Relaxed structures from a DFT study of these cases:
- a Si dangling bond (backed by three Si, a model of the Pb1 centre) with added SH near the interface of Si4O5N2 on Si(001)
- a Si dangling bond (backed by three Si, a model of the Pb1 centre) near the interface of Si4O5N2 on Si(001)

They can include metastable forms and reference structures, such as a clean host or a free molecule. Learned potentials proposed many of the starting structures, and made any amorphous part.

A periodic cell (H6N22O54SSi154, charge +1, net moment 1 μB), relaxed in r2SCAN:
237
Lattice="11.5491 0 0 0 11.5491 0 -0.5436 -0.5228 28.8671" pbc="T T T"
O 10.844 7.196 0.094
H 0.397 8.987 0.197
O 3.338 11.388 0.389
O 0.391 11.476 0.412
Si 10.291 11.456 0.514
Si 2.206 3.547 0.647
Si 9.289 3.841 0.555
O 5.127 6.045 0.61
Si 4.978 11.273 0.628
Si 4.604 7.57 0.683
Si 5.205 3.295 0.809
Si 9.431 7.413 0.972
Si 1.872 11.36 1.17
Si 2.351 7.671 1.281
Si 9.544 1.808 1.827
O 5.664 8.116 1.791
Si 9.584 9.564 1.946
Si 5.466 5.241 2.042
Si 1.767 5.524 2.027
Si 5.515 1.483 2.142
Si 9.366 5.508 2.23
Si 1.859 1.852 2.274
Si 5.6 9.689 2.295
Si 1.885 9.516 2.612
Si 7.593 1.745 3.287
Si 11.355 1.88 3.415
Si 7.386 5.611 3.426
Si 11.387 5.562 3.436
Si 7.668 9.665 3.407
Si 3.645 5.575 3.507
Si 3.731 1.757 3.644
Si 11.328 9.473 3.565
Si 3.817 9.609 3.841
Si 7.513 7.618 4.714
Si 11.366 -0.069 4.808
Si 7.612 -0.048 4.835
Si 7.502 3.668 4.758
Si 11.36 7.498 4.832
Si 3.71 3.712 4.936
Si 11.377 3.714 4.875
Si 3.718 7.516 4.902
Si 3.695 -0.041 5.108
Si 9.49 -0.084 6.222
Si 1.75 3.694 6.245
Si 5.654 3.694 6.237
Si 9.419 3.716 6.183
Si 1.745 7.544 6.197
Si 9.413 7.54 6.154
Si 5.664 7.567 6.205
Si 1.687 -0.102 6.259
Si 5.707 -0.094 6.264
Si 1.72 9.486 7.541
Si 9.454 9.49 7.521
Si 1.737 1.793 7.623
Si 5.646 1.796 7.625
Si 9.464 1.814 7.595
Si 1.754 5.637 7.588
Si 5.659 5.641 7.575
Si 9.427 5.64 7.559
Si 5.629 9.496 7.568
Si 3.69 1.762 8.934
Si 3.706 5.644 8.928
Si 11.365 5.643 8.937
Si 3.658 9.505 8.88
Si 7.55 9.5 8.924
Si 11.368 9.495 8.911
Si 7.553 1.777 8.971
Si 11.377 1.789 8.97
Si 7.545 5.644 8.968
Si -0.166 -0.153 10.318
Si 3.665 -0.16 10.291
Si 7.531 -0.15 10.332
Si -0.164 3.706 10.303
Si 3.691 3.688 10.27
Si 7.531 3.699 10.297
Si -0.165 7.597 10.28
Si 3.665 7.606 10.262
Si 7.538 7.594 10.293
Si 1.779 3.664 11.645
Si 5.602 3.692 11.641
Si 9.45 3.651 11.63
Si 9.472 7.615 11.637
Si 5.588 7.668 11.619
Si 1.769 -0.166 11.695
Si 5.569 -0.156 11.67
Si 9.465 -0.15 11.689
Si 1.754 7.568 11.663
Si 9.486 5.622 12.848
Si 5.536 5.703 12.855
Si 5.565 1.762 13.023
Si 1.757 5.594 12.966
Si 1.751 1.759 13.065
Si 9.449 1.763 13.062
Si 1.807 9.468 13.086
Si 5.617 9.529 13.118
Si 9.453 9.501 13.082
Si 7.518 5.776 14.048
Si -0.21 5.437 14.256
Si 3.693 5.676 14.316
Si -0.179 1.707 14.448
Si 7.483 1.721 14.386
Si 3.676 1.811 14.445
Si -0.149 9.421 14.405
Si 3.714 9.462 14.534
Si 7.558 9.628 14.52
Si 7.322 3.855 15.284
Si -0.125 7.363 15.529
Si 7.525 7.552 15.592
Si 3.609 3.807 15.749
Si -0.184 -0.239 15.815
Si 3.734 -0.102 15.825
Si -0.264 3.61 15.84
Si 3.729 7.475 15.877
Si 7.619 -0.016 16.064
Si 9.06 3.85 16.749
Si 5.621 4.442 16.803
Si 9.483 7.081 16.772
Si 5.773 6.796 16.946
Si 1.68 6.875 16.934
Si 1.746 0.168 17.034
H 1.726 1.667 17.043
Si 1.703 4.365 17.074
Si 5.576 -0.049 17.323
N 9.277 5.423 17.396
Si 9.678 -0.047 17.483
O 8.296 2.755 17.782
O 1.359 7.842 18.227
O 5.357 10.098 18.213
O 6.037 3.947 18.348
N 5.645 1.335 18.439
N 9.768 7.621 18.412
O 10.235 1.111 18.535
O 1.988 3.69 18.55
O 6.266 6.969 18.503
O 9.468 10.221 18.457
Si 6.896 2.592 18.616
Si 9.692 5.991 18.936
Si 1.839 -0.07 19.37
O 11.127 5.418 19.429
Si 9.379 8.921 19.42
N 3.555 -0.121 19.62
O 3.406 8.649 19.564
Si 4.421 9.921 19.557
Si 1.796 8.359 19.69
Si 4.535 1.304 19.803
Si 7.124 7.045 19.88
Si 10.861 1.311 20.041
N 1.039 1.47 19.955
Si 1.92 3.019 20.032
N 7.791 8.646 20.008
O 7.397 2.309 20.119
N 8.467 5.896 20.104
N 1.176 9.975 20.056
N 3.478 2.506 20.581
O 1.339 7.079 20.67
O 7.551 -0.317 20.792
Si 0.431 5.675 20.795
O 10.361 9.009 20.76
O 5.406 9.684 20.816
O 10.591 -0.021 20.908
O 10.14 2.49 20.898
H 6.133 6.813 20.93
O 1.316 4.275 20.965
Si 7.012 9.729 21.064
Si 7.043 1.165 21.238
Si -0.116 10.178 21.178
N 5.363 1.138 21.355
Si 8.991 5.614 21.709
N 10.725 5.823 21.993
H 2.893 0.5 22.095
Si 3.873 1.59 22.084
O 8.597 4.133 22.225
Si 9.242 2.655 22.265
O 7.997 1.622 22.46
O 8.092 6.673 22.544
O 7.326 9.262 22.598
O 0.528 10.359 22.665
Si 7.234 7.805 23.303
O 5.647 7.419 23.351
O 10.168 2.438 23.564
O 3.937 2.02 23.659
H 1.214 4.7 23.691
Si 10.939 6.149 23.669
O 10.784 7.755 23.93
Si 0.993 10.867 24.158
H 6.989 4.407 24.255
N 0.83 5.435 24.271
O 3.229 8.089 24.279
O 2.503 -0.1 24.375
O 9.641 5.54 24.453
O 0.043 0.532 24.626
Si 4.698 7.5 24.657
Si 3.573 1.004 24.918
Si 10.476 1.647 24.934
N 7.836 7.731 24.909
N 7.062 4.936 25.114
N 0.847 9.444 25.103
Si 10.859 8.716 25.239
O 4.562 6.01 25.331
Si 8.347 6.053 25.284
O 4.915 0.241 25.419
O 9.777 9.905 25.389
Si 2.189 8.479 25.483
O 9.194 0.907 25.597
N 5.375 8.584 25.82
Si 1.333 5.515 25.919
O 11.001 2.745 25.985
Si 7.056 8.803 26.03
N 7.275 10.527 26.042
Si 5.693 5.129 26.123
O 1.826 7.037 26.14
O 3.025 1.904 26.15
Si 8.906 10.995 26.231
O 2.455 4.428 26.36
O 10.738 7.783 26.544
Si 5.934 -0.097 26.65
O 2.971 9.395 26.558
N 5.08 3.651 26.766
N 8.793 6.046 26.924
Si 3.39 3.261 26.992
N 0.001 5.214 26.986
Si 4.434 9.099 27.145
O 6.484 1.284 27.305
Si -0.389 3.579 27.346
O 6.224 6.02 27.39
Si 10.39 6.418 27.35
O 7.452 8.334 27.544
O 9.276 10.983 27.824
Si 6.077 2.751 27.9
Si 7.578 6.739 27.922
N 5.092 10.523 27.879
O 0.727 2.8 28.208
O 4.263 7.903 28.213
O 9.903 3.57 28.334
O 7.432 3.447 28.452
S 1.079 8.376 28.537
N 3.194 2.99 28.725

A periodic cell (H6N22O54SSi154, charge +1, net moment 1 μB), relaxed in HSE06:
237
Lattice="11.5491 0 0 0 11.5491 0 -0.5436 -0.5228 28.8671" pbc="T T T"
O 10.853 7.191 0.09
O 3.303 11.36 0.387
O 0.402 11.529 0.404
Si 10.302 11.464 0.522
Si 9.288 3.832 0.554
O 5.179 6.029 0.621
Si 4.957 11.272 0.633
Si 2.208 3.57 0.651
Si 4.674 7.55 0.696
Si 5.187 3.294 0.811
Si 9.442 7.422 0.962
Si 1.857 11.465 1.198
Si 2.443 7.566 1.374
Si 9.546 1.808 1.831
O 5.731 8.119 1.78
Si 9.587 9.569 1.929
Si 5.498 1.48 2.137
Si 5.483 5.219 2.06
Si 1.769 5.478 2.096
Si 9.37 5.511 2.216
Si 1.863 1.914 2.31
Si 5.622 9.693 2.276
Si 1.842 9.532 2.529
Si 7.587 1.738 3.281
Si 11.343 1.882 3.428
Si 7.4 5.603 3.435
Si 7.681 9.668 3.404
Si 3.668 5.556 3.533
Si 11.367 5.556 3.461
Si 11.31 9.455 3.546
Si 3.74 1.76 3.662
Si 3.82 9.581 3.783
Si 7.515 7.618 4.708
Si 7.609 -0.051 4.829
Si 11.369 -0.083 4.793
Si 7.504 3.657 4.758
Si 11.358 7.496 4.835
Si 11.37 3.706 4.892
Si 3.71 7.514 4.892
Si 3.723 3.701 4.962
Si 3.669 -0.069 5.073
Si 9.491 -0.093 6.213
Si 5.666 3.687 6.249
Si 9.413 3.706 6.192
Si 1.742 7.539 6.197
Si 9.409 7.538 6.155
Si 5.662 7.568 6.195
Si 5.692 11.431 6.238
Si 1.751 3.689 6.251
Si 1.679 11.434 6.254
Si 1.717 9.48 7.541
Si 9.452 9.487 7.52
Si 1.735 1.781 7.617
Si 5.639 1.774 7.611
Si 9.464 1.8 7.592
Si 1.754 5.634 7.589
Si 5.661 5.642 7.571
Si 9.424 5.637 7.559
Si 5.628 9.489 7.564
Si 3.687 1.754 8.927
Si 3.706 5.641 8.924
Si 11.362 5.639 8.934
Si 3.656 9.501 8.875
Si 7.548 9.497 8.921
Si 11.365 9.491 8.909
Si 7.547 1.76 8.96
Si 11.377 1.782 8.967
Si 7.543 5.643 8.966
Si -0.167 -0.158 10.317
Si 3.664 -0.165 10.288
Si 7.531 -0.158 10.332
Si -0.164 3.701 10.296
Si 3.692 3.681 10.261
Si 7.527 3.688 10.282
Si -0.167 7.594 10.277
Si 3.665 7.604 10.259
Si 7.539 7.593 10.292
Si 9.446 3.646 11.616
Si 1.779 3.663 11.635
Si 5.603 3.686 11.629
Si 9.471 7.615 11.633
Si 5.587 7.668 11.611
Si 1.769 -0.168 11.69
Si 5.569 -0.16 11.665
Si 9.464 -0.153 11.687
Si 1.752 7.566 11.656
Si 9.487 5.618 12.836
Si 5.539 5.697 12.838
Si 5.566 1.76 13.014
Si 1.76 5.591 12.958
Si 1.751 1.76 13.056
Si 9.448 1.765 13.054
Si 1.806 9.466 13.081
Si 5.617 9.526 13.114
Si 9.453 9.499 13.079
Si 7.518 5.776 14.027
Si -0.209 5.438 14.242
Si 3.699 5.673 14.299
Si -0.179 1.713 14.435
Si 7.483 1.722 14.374
Si 3.677 1.813 14.431
Si -0.149 9.422 14.4
Si 3.714 9.459 14.525
Si 7.557 9.629 14.513
Si 7.327 3.859 15.269
Si -0.124 7.361 15.521
Si 7.527 7.544 15.573
Si 3.611 3.809 15.733
Si -0.185 -0.23 15.802
Si 3.731 -0.099 15.81
Si -0.265 3.617 15.827
Si 3.737 7.466 15.859
Si 7.616 -0.012 16.054
Si 9.06 3.855 16.736
Si 5.622 4.443 16.781
Si 9.48 7.073 16.757
Si 5.781 6.793 16.932
Si 1.69 6.868 16.912
Si 1.744 0.19 17.013
H 1.728 1.689 17.006
Si 1.704 4.367 17.052
Si 5.569 -0.04 17.309
N 9.279 5.423 17.397
Si 9.676 -0.04 17.469
O 8.289 2.752 17.758
O 1.387 7.83 18.214
O 5.35 10.114 18.203
O 6.033 3.945 18.324
N 5.639 1.343 18.423
N 9.753 7.628 18.393
O 9.466 10.225 18.435
O 10.232 1.107 18.533
O 1.981 3.702 18.535
O 6.28 6.975 18.487
Si 6.892 2.594 18.593
Si 9.686 6.004 18.93
Si 1.839 -0.055 19.348
O 11.118 5.44 19.436
Si 9.379 8.933 19.4
Si 4.42 9.939 19.546
N 3.553 -0.105 19.607
O 3.413 8.664 19.562
Si 1.808 8.366 19.671
Si 4.531 1.318 19.785
N 1.039 1.483 19.937
Si 7.13 7.065 19.866
Si 10.864 1.309 20.033
Si 1.915 3.034 20.014
N 7.795 8.665 20
N 1.185 9.983 20.032
O 7.394 2.311 20.095
N 8.471 5.922 20.108
N 3.471 2.515 20.567
O 1.344 7.095 20.661
O 10.371 9.019 20.732
O 7.549 -0.306 20.81
Si 0.433 5.696 20.787
O 5.407 9.704 20.802
O 10.615 -0.019 20.906
O 10.142 2.476 20.903
O 1.316 4.295 20.948
H 6.136 6.84 20.918
Si 7.008 9.74 21.055
Si 7.036 1.182 21.223
Si -0.1 10.177 21.158
N 5.357 1.158 21.334
Si 8.998 5.633 21.707
N 10.734 5.856 21.997
H 2.894 0.504 22.082
Si 3.867 1.599 22.063
O 8.625 4.146 22.214
Si 9.241 2.659 22.26
O 7.977 1.652 22.448
O 8.077 6.667 22.556
O 7.307 9.256 22.587
O 0.545 10.339 22.652
Si 7.213 7.806 23.294
O 5.623 7.429 23.355
O 3.936 2.022 23.641
O 10.145 2.43 23.573
H 1.346 4.896 23.66
Si 10.936 6.18 23.673
O 10.755 7.781 23.942
Si 0.992 10.862 24.141
H 7.004 4.397 24.27
N 0.833 5.493 24.294
O 3.21 8.069 24.324
O 2.491 -0.084 24.373
O 9.645 5.561 24.455
O 0.022 0.51 24.6
Si 4.692 7.498 24.671
Si 3.566 1.021 24.904
Si 10.472 1.635 24.931
N 7.808 7.74 24.904
N 7.069 4.943 25.117
N 0.847 9.447 25.11
O 4.574 6.012 25.343
Si 8.344 6.072 25.273
Si 10.855 8.726 25.256
O 4.894 0.246 25.423
O 9.764 9.897 25.429
Si 2.172 8.472 25.516
O 9.197 0.901 25.611
N 5.359 8.596 25.826
Si 1.324 5.535 25.944
O 11.022 2.717 25.986
Si 7.044 8.814 26.029
O 3.029 1.935 26.131
Si 5.707 5.133 26.13
N 7.261 10.537 26.053
O 1.806 7.058 26.234
Si 8.896 10.998 26.253
O 2.454 4.454 26.37
O 10.777 7.786 26.559
O 2.943 9.375 26.617
Si 5.914 -0.091 26.651
N 5.083 3.664 26.775
N 8.795 6.078 26.911
Si 3.39 3.281 26.989
N -0.018 5.205 26.979
Si 4.434 9.098 27.159
O 6.457 1.287 27.307
Si -0.404 3.569 27.338
Si 10.388 6.423 27.348
O 6.236 6.027 27.393
O 7.436 8.345 27.54
O 9.263 10.989 27.843
Si 6.062 2.752 27.911
Si 7.587 6.756 27.916
N 5.071 10.529 27.883
O 0.704 2.825 28.238
O 4.255 7.909 28.238
O 9.868 3.549 28.295
H 1.966 8.885 28.338
O 7.41 3.433 28.484
N 3.185 3.008 28.719
S 0.865 8.27 28.807

A periodic cell (H6N22O54SSi154), relaxed in HSE06:
237
Lattice="11.5491 0 0 0 11.5491 0 -0.5436 -0.5228 28.8671" pbc="T T T"
O 10.831 7.182 0.091
H 0.433 9.021 0.225
O 0.389 11.443 0.422
O 3.324 11.366 0.389
Si 10.295 11.438 0.534
Si 9.289 3.825 0.563
O 5.127 6.059 0.63
Si 4.959 11.26 0.639
Si 2.201 3.567 0.668
Si 4.596 7.579 0.714
Si 5.183 3.308 0.82
Si 9.429 7.409 0.974
Si 1.87 11.347 1.191
Si 2.345 7.689 1.306
Si 9.552 1.798 1.838
O 5.653 8.121 1.823
Si 1.777 5.536 2.039
Si 9.588 9.555 1.961
Si 5.499 1.484 2.136
Si 5.457 5.249 2.057
Si 9.369 5.502 2.231
Si 1.865 1.847 2.265
Si 5.583 9.696 2.312
Si 1.89 9.525 2.633
Si 7.585 1.742 3.284
Si 11.364 1.879 3.422
Si 7.388 5.61 3.432
Si 11.392 5.568 3.443
Si 7.662 9.666 3.412
Si 3.643 5.587 3.525
Si 11.331 9.474 3.582
Si 3.727 1.755 3.654
Si 3.807 9.623 3.867
Si 7.513 7.618 4.719
Si 11.363 -0.066 4.813
Si 7.61 -0.045 4.838
Si 7.501 3.664 4.758
Si 11.357 7.499 4.841
Si 3.714 3.714 4.938
Si 11.379 3.715 4.877
Si 3.723 7.527 4.913
Si 3.705 -0.03 5.128
Si 9.49 -0.076 6.226
Si 1.753 3.697 6.247
Si 5.656 3.695 6.242
Si 9.419 3.716 6.183
Si 1.746 7.546 6.202
Si 9.412 7.539 6.161
Si 5.666 7.564 6.213
Si 1.687 -0.096 6.263
Si 5.712 -0.083 6.276
Si 1.72 9.491 7.542
Si 9.454 9.495 7.522
Si 1.735 1.796 7.624
Si 5.657 1.801 7.635
Si 9.462 1.818 7.6
Si 1.757 5.64 7.591
Si 5.669 5.641 7.582
Si 9.426 5.64 7.563
Si 5.635 9.499 7.57
Si 3.691 1.767 8.931
Si 3.709 5.646 8.928
Si 11.366 5.645 8.938
Si 3.659 9.509 8.877
Si 7.553 9.504 8.927
Si 11.368 9.5 8.91
Si 7.557 1.787 8.982
Si 11.378 1.796 8.973
Si 7.549 5.642 8.977
Si 3.667 -0.156 10.289
Si -0.165 -0.148 10.319
Si 7.535 -0.146 10.335
Si -0.162 3.711 10.306
Si 3.695 3.689 10.269
Si 7.538 3.702 10.307
Si -0.164 7.602 10.278
Si 3.668 7.611 10.26
Si 7.544 7.598 10.295
Si 1.782 3.67 11.642
Si 5.605 3.694 11.639
Si 9.454 3.658 11.634
Si 9.476 7.621 11.637
Si 5.59 7.673 11.613
Si 1.772 -0.161 11.691
Si 5.571 -0.152 11.667
Si 9.468 -0.144 11.691
Si 1.755 7.572 11.658
Si 9.494 5.629 12.848
Si 5.542 5.706 12.845
Si 5.567 1.765 13.019
Si 1.763 5.599 12.963
Si 1.753 1.765 13.061
Si 9.452 1.77 13.062
Si 1.809 9.473 13.082
Si 5.62 9.533 13.114
Si 9.456 9.506 13.082
Si 7.521 5.782 14.033
Si -0.203 5.447 14.251
Si 3.701 5.679 14.303
Si -0.176 1.717 14.442
Si 7.484 1.726 14.379
Si 3.679 1.816 14.436
Si -0.145 9.428 14.402
Si 3.716 9.463 14.527
Si 7.559 9.634 14.515
Si 7.328 3.864 15.272
Si -0.12 7.369 15.528
Si 7.529 7.551 15.577
Si 3.613 3.813 15.736
Si -0.184 -0.227 15.808
Si 3.732 -0.097 15.813
Si -0.263 3.621 15.832
Si 3.739 7.472 15.863
Si 7.616 -0.008 16.058
Si 9.06 3.859 16.738
Si 5.624 4.447 16.785
Si 9.482 7.08 16.759
Si 5.782 6.797 16.933
Si 1.693 6.872 16.916
Si 1.746 0.19 17.018
H 1.73 1.689 17.015
Si 1.707 4.369 17.057
Si 5.569 -0.038 17.314
N 9.281 5.428 17.395
Si 9.675 -0.037 17.472
O 8.289 2.759 17.763
O 1.39 7.833 18.218
O 5.35 10.115 18.208
O 6.031 3.947 18.329
N 5.637 1.345 18.427
N 9.756 7.63 18.397
O 9.465 10.227 18.44
O 10.23 1.112 18.535
O 1.988 3.699 18.537
O 6.279 6.979 18.489
Si 6.891 2.596 18.596
Si 9.689 6.006 18.93
Si 1.839 -0.057 19.351
O 11.122 5.44 19.43
Si 9.379 8.934 19.404
N 3.553 -0.106 19.61
O 3.413 8.664 19.569
Si 4.42 9.939 19.552
Si 1.807 8.365 19.678
Si 4.53 1.317 19.791
N 1.038 1.481 19.939
Si 7.13 7.062 19.867
Si 10.863 1.311 20.035
Si 1.917 3.031 20.017
N 7.794 8.663 20.002
N 1.184 9.982 20.033
O 7.395 2.307 20.096
N 8.468 5.916 20.101
N 3.471 2.512 20.572
O 1.342 7.092 20.662
O 10.371 9.02 20.735
O 7.548 -0.309 20.808
Si 0.43 5.692 20.789
O 5.408 9.702 20.807
O 10.608 -0.022 20.898
O 10.143 2.475 20.911
O 1.311 4.289 20.947
H 6.133 6.835 20.915
Si 7.01 9.736 21.062
Si 7.036 1.178 21.225
Si -0.101 10.179 21.161
N 5.358 1.156 21.337
Si 8.992 5.629 21.704
N 10.724 5.842 21.987
H 2.896 0.499 22.081
Si 3.868 1.593 22.072
O 8.611 4.141 22.207
Si 9.238 2.659 22.267
O 7.978 1.646 22.449
O 8.079 6.677 22.536
O 7.314 9.257 22.592
O 0.545 10.355 22.646
Si 7.222 7.805 23.302
O 5.638 7.422 23.352
O 3.941 2.015 23.646
O 10.138 2.435 23.582
H 1.166 4.67 23.687
Si 10.929 6.159 23.667
O 10.786 7.762 23.926
Si 0.991 10.866 24.144
H 6.986 4.412 24.26
N 0.809 5.421 24.261
O 3.233 8.087 24.277
O 2.491 -0.081 24.365
O 9.623 5.557 24.434
O 0.024 0.521 24.594
Si 4.697 7.499 24.665
Si 3.573 1.009 24.914
Si 10.469 1.635 24.942
N 7.822 7.736 24.906
N 7.06 4.942 25.116
N 0.847 9.444 25.089
Si 10.858 8.718 25.24
O 4.57 6.01 25.333
Si 8.34 6.063 25.285
O 4.904 0.234 25.417
O 9.773 9.9 25.407
Si 2.184 8.47 25.475
O 9.198 0.893 25.616
N 5.368 8.581 25.83
Si 1.318 5.501 25.908
O 11.016 2.718 25.993
Si 7.046 8.804 26.036
O 3.035 1.917 26.139
Si 5.696 5.129 26.132
O 1.811 7.023 26.099
N 7.266 10.527 26.056
O 2.446 4.424 26.347
Si 8.901 10.985 26.256
O 10.731 7.772 26.526
O 2.965 9.368 26.558
Si 5.914 -0.104 26.659
N 5.078 3.658 26.775
N 8.795 6.054 26.918
Si 3.385 3.27 26.998
N -0.014 5.202 26.973
Si 4.424 9.088 27.16
O 6.448 1.282 27.309
Si -0.399 3.569 27.35
O 6.233 6.015 27.393
Si 10.394 6.419 27.353
O 7.45 8.329 27.54
O 9.268 10.973 27.844
Si 6.058 2.748 27.918
Si 7.585 6.739 27.922
N 5.075 10.516 27.883
O 0.71 2.819 28.236
O 4.267 7.902 28.237
O 9.874 3.552 28.309
O 7.417 3.418 28.481
S 1.072 8.287 28.511
N 3.181 3.008 28.723

A periodic cell (H6N22O54SSi154, charge +2), relaxed in HSE06:
237
Lattice="11.5491 0 0 0 11.5491 0 -0.5436 -0.5228 28.8671" pbc="T T T"
O 10.881 7.201 0.123
O 0.411 0.005 0.35
S 1.527 8.784 0.303
O 3.301 11.444 0.367
Si 9.289 3.852 0.531
Si 10.298 11.5 0.506
Si 2.221 3.694 0.643
O 5.2 6.008 0.645
Si 4.964 11.31 0.606
Si 4.859 7.564 0.658
Si 5.183 3.283 0.797
Si 9.45 7.442 0.959
Si 1.859 0.141 1.133
O 6.032 8.18 1.571
Si 2.741 7.599 1.66
Si 9.546 1.83 1.818
Si 9.562 9.594 1.907
Si 5.505 1.478 2.126
Si 5.514 5.176 2.075
Si 1.818 5.531 2.19
Si 9.383 5.521 2.2
Si 5.688 9.687 2.189
Si 1.846 2.064 2.323
Si 1.688 9.741 2.41
Si 7.591 1.733 3.275
Si 11.323 1.889 3.429
Si 7.423 5.587 3.438
Si 7.685 9.672 3.419
Si 11.362 5.56 3.474
Si 11.248 9.452 3.549
Si 3.728 1.682 3.634
Si 3.716 5.434 3.587
Si 3.796 9.347 3.574
Si 7.517 7.606 4.702
Si 7.595 -0.053 4.829
Si 11.344 -0.086 4.791
Si 7.509 3.639 4.76
Si 11.355 7.49 4.838
Si 11.367 3.701 4.902
Si 3.708 7.407 4.904
Si 3.6 11.313 4.933
Si 3.736 3.582 5.001
Si 9.472 -0.104 6.217
Si 9.409 3.692 6.199
Si 1.735 7.506 6.198
Si 5.667 7.537 6.191
Si 9.404 7.531 6.157
Si 5.631 11.349 6.161
Si 1.67 11.374 6.22
Si 1.747 3.649 6.256
Si 5.68 3.636 6.262
Si 1.71 9.444 7.541
Si 9.444 9.473 7.522
Si 1.738 1.728 7.596
Si 5.605 1.697 7.573
Si 9.457 1.781 7.594
Si 1.751 5.599 7.589
Si 5.652 5.606 7.565
Si 9.418 5.624 7.558
Si 5.615 9.454 7.556
Si 3.678 1.719 8.92
Si 7.523 1.705 8.934
Si 3.702 5.616 8.923
Si 11.357 5.612 8.932
Si 3.648 9.474 8.873
Si 7.537 9.474 8.915
Si 11.358 9.463 8.908
Si 11.379 1.74 8.955
Si 7.533 5.618 8.96
Si 7.523 -0.188 10.333
Si 7.507 3.648 10.255
Si -0.164 3.666 10.283
Si 3.685 3.651 10.252
Si -0.172 7.567 10.276
Si 3.658 7.578 10.258
Si 7.528 7.568 10.286
Si -0.171 11.361 10.318
Si 3.658 11.356 10.289
Si 1.774 3.639 11.629
Si 9.434 3.61 11.591
Si 5.595 3.661 11.62
Si 5.58 7.648 11.611
Si 9.462 7.591 11.627
Si 1.764 -0.192 11.691
Si 5.562 -0.182 11.666
Si 9.458 -0.179 11.685
Si 1.746 7.545 11.656
Si 9.477 5.585 12.817
Si 5.531 5.674 12.832
Si 5.56 1.741 13.012
Si 9.442 1.742 13.047
Si 1.754 5.568 12.953
Si 1.746 1.74 13.054
Si 1.801 9.444 13.083
Si 5.612 9.506 13.115
Si 9.447 9.474 13.077
Si 7.512 5.754 14.017
Si -0.219 5.417 14.232
Si 3.693 5.654 14.295
Si -0.186 1.698 14.431
Si 7.479 1.707 14.371
Si 3.672 1.798 14.429
Si -0.156 9.405 14.399
Si 3.709 9.443 14.527
Si 7.552 9.612 14.513
Si 7.324 3.845 15.268
Si -0.131 7.341 15.515
Si 7.524 7.524 15.565
Si 3.606 3.794 15.732
Si -0.189 -0.244 15.799
Si 3.728 -0.112 15.809
Si -0.272 3.603 15.822
Si 3.733 7.45 15.856
Si 7.614 -0.024 16.052
Si 9.056 3.845 16.738
Si 5.618 4.431 16.778
Si 9.475 7.059 16.756
Si 5.778 6.781 16.93
Si 1.684 6.857 16.91
Si 1.741 0.184 17.01
H 1.722 1.683 16.991
Si 1.697 4.357 17.049
Si 5.567 -0.045 17.309
N 9.276 5.411 17.403
Si 9.675 -0.044 17.467
O 8.285 2.74 17.753
O 1.384 7.822 18.209
O 5.346 10.11 18.2
O 6.031 3.938 18.32
N 5.638 1.337 18.422
N 9.746 7.623 18.388
O 9.466 10.222 18.432
O 10.231 1.103 18.53
O 1.968 3.701 18.534
O 6.281 6.97 18.483
Si 6.889 2.588 18.592
Si 9.681 6.003 18.935
Si 1.836 -0.054 19.346
Si 9.376 8.93 19.396
O 11.109 5.442 19.451
Si 4.415 9.939 19.543
N 3.549 -0.105 19.605
O 3.41 8.663 19.556
Si 1.805 8.365 19.665
Si 4.528 1.318 19.784
N 1.035 1.482 19.936
Si 7.125 7.07 19.864
Si 10.861 1.308 20.031
Si 1.908 3.035 20.015
N 7.79 8.669 19.996
N 1.181 9.982 20.024
O 7.393 2.315 20.095
N 8.469 5.933 20.117
N 3.467 2.519 20.561
O 1.344 7.099 20.661
O 10.369 9.015 20.729
O 7.546 -0.299 20.81
Si 0.432 5.703 20.794
O 5.402 9.707 20.8
O 10.612 -0.021 20.907
O 10.141 2.476 20.903
H 6.131 6.849 20.918
O 1.312 4.298 20.953
Si 7.004 9.747 21.049
Si 7.033 1.188 21.224
Si -0.103 10.175 21.151
N 5.354 1.165 21.336
Si 9 5.645 21.714
N 10.737 5.881 22.015
H 2.892 0.515 22.087
Si 3.864 1.611 22.058
O 8.629 4.156 22.212
Si 9.239 2.667 22.255
O 7.976 1.66 22.45
O 8.075 6.669 22.574
O 7.3 9.263 22.583
O 0.546 10.333 22.648
Si 7.202 7.816 23.289
O 5.611 7.44 23.357
O 3.928 2.047 23.636
O 10.141 2.458 23.576
H 1.385 4.946 23.668
Si 10.94 6.185 23.693
O 10.744 7.769 24.043
Si 0.988 10.875 24.127
H 7.032 4.391 24.316
N 0.852 5.521 24.305
O 2.483 -0.062 24.375
O 3.196 8.082 24.352
O 9.648 5.549 24.463
O 0.012 0.52 24.582
Si 4.686 7.517 24.672
Si 3.556 1.047 24.894
Si 10.482 1.657 24.923
N 7.797 7.759 24.903
N 7.086 4.963 25.147
N 0.848 9.477 25.121
Si 8.357 6.1 25.27
Si 10.87 8.754 25.32
O 4.882 0.269 25.419
O 4.582 6.039 25.366
Si 2.163 8.5 25.541
O 9.758 9.911 25.456
O 9.207 0.933 25.621
N 5.351 8.627 25.819
O -0.484 2.727 25.983
Si 1.331 5.573 25.953
Si 7.039 8.842 26.017
N 7.257 10.564 26.036
O 3.031 1.964 26.13
Si 5.721 5.163 26.146
Si 8.889 11.03 26.247
O 1.798 7.095 26.284
O 2.458 4.492 26.39
Si 5.911 -0.07 26.63
O 10.847 7.891 26.692
O 2.92 9.408 26.651
N 5.088 3.693 26.781
N 8.823 6.154 26.907
Si 3.396 3.311 26.977
N -0.025 5.247 26.971
Si 4.423 9.118 27.145
O 6.459 1.303 27.298
Si -0.416 3.61 27.316
O 6.25 6.054 27.42
Si 10.411 6.48 27.372
O 7.42 8.388 27.54
O 9.235 11.021 27.845
Si 6.059 2.763 27.9
Si 7.605 6.804 27.912
N 5.074 10.541 27.873
O 9.827 3.556 28.232
O 4.2 7.89 28.19
O 0.679 2.918 28.278
O 7.385 3.455 28.507
H 1.972 8.976 28.578
N 3.184 3.044 28.715
